Relaxed structures: FrNa2Bi

The outermost plane of Na on both faces of a (010) film of FrNa2Bi was replaced by Li, K or Hg. The film has 8 atoms in its cell. They relaxed, at the in-plane lattice that an earlier step gave it.

A (010) film of FrNa2Bi, about 8 Å thick (on the ordered crystal's own axes), relaxed in PBEsol:
8
Lattice="7.8563 0 0 0 5.4783 0 0 0 20.0382" pbc="T T F"
Na 4.964 2.739 6.72
Fr 0.737 2.739 8.07
Bi 5.585 0 8.197
Na 4.819 2.739 9.929
Na 3.037 0 10.109
Bi 2.271 2.739 11.841
Fr 7.119 0 11.969
Na 2.892 0 13.318

A (010) film of FrNa2Bi, about 8 Å thick (on the ordered crystal's own axes), relaxed in r2SCAN:
8
Lattice="7.8563 0 0 0 5.4783 0 0 0 20.0382" pbc="T T F"
Na 5 2.739 6.604
Fr 0.812 2.739 8.017
Bi 5.48 0 8.113
Na 4.792 2.739 9.809
Na 3.064 0 10.229
Bi 2.376 2.739 11.925
Fr 7.045 0 12.021
Na 2.857 0 13.434

A (010) film of FrNa2Bi, about 8 Å thick (on the ordered crystal's own axes), with Li for the outermost Na, relaxed in PBEsol:
8
Lattice="7.8563 0 0 0 5.4783 0 0 0 19.5969" pbc="T T F"
Li 5.092 2.739 6.944
Fr 0.784 2.739 7.746
Bi 5.578 0 7.937
Na 3 0 9.73
Na 4.856 2.739 9.866
Bi 2.279 2.739 11.66
Fr 7.072 0 11.851
Li 2.764 0 12.653

A (010) film of FrNa2Bi, about 8 Å thick (on the ordered crystal's own axes), with Li for the outermost Na, relaxed in r2SCAN:
8
Lattice="7.8563 0 0 0 5.4783 0 0 0 19.5969" pbc="T T F"
Li 5.096 2.739 6.816
Fr 0.868 2.739 7.657
Bi 5.458 0 7.844
Na 4.842 2.739 9.74
Na 3.015 0 9.856
Bi 2.398 2.739 11.753
Fr 6.988 0 11.94
Li 2.761 0 12.781

A (010) film of FrNa2Bi, about 8 Å thick (on the ordered crystal's own axes), with K for the outermost Na, relaxed in PBEsol:
8
Lattice="7.8563 0 0 0 5.4783 0 0 0 19.5969" pbc="T T F"
K 4.852 2.739 5.978
Bi 5.576 0 7.981
Fr 0.688 2.739 7.956
Na 4.78 2.739 9.576
Na 3.076 0 10.021
Fr 7.168 0 11.641
Bi 2.281 2.739 11.616
K 3.004 0 13.619

A (010) film of FrNa2Bi, about 8 Å thick (on the ordered crystal's own axes), with K for the outermost Na, relaxed in r2SCAN:
8
Lattice="7.8563 0 0 0 5.4783 0 0 0 19.5969" pbc="T T F"
K 4.912 2.739 5.828
Bi 5.475 0 7.899
Fr 0.748 2.739 7.921
Na 4.736 2.739 9.452
Na 3.121 0 10.145
Fr 7.108 0 11.676
Bi 2.381 2.739 11.698
K 2.944 0 13.769
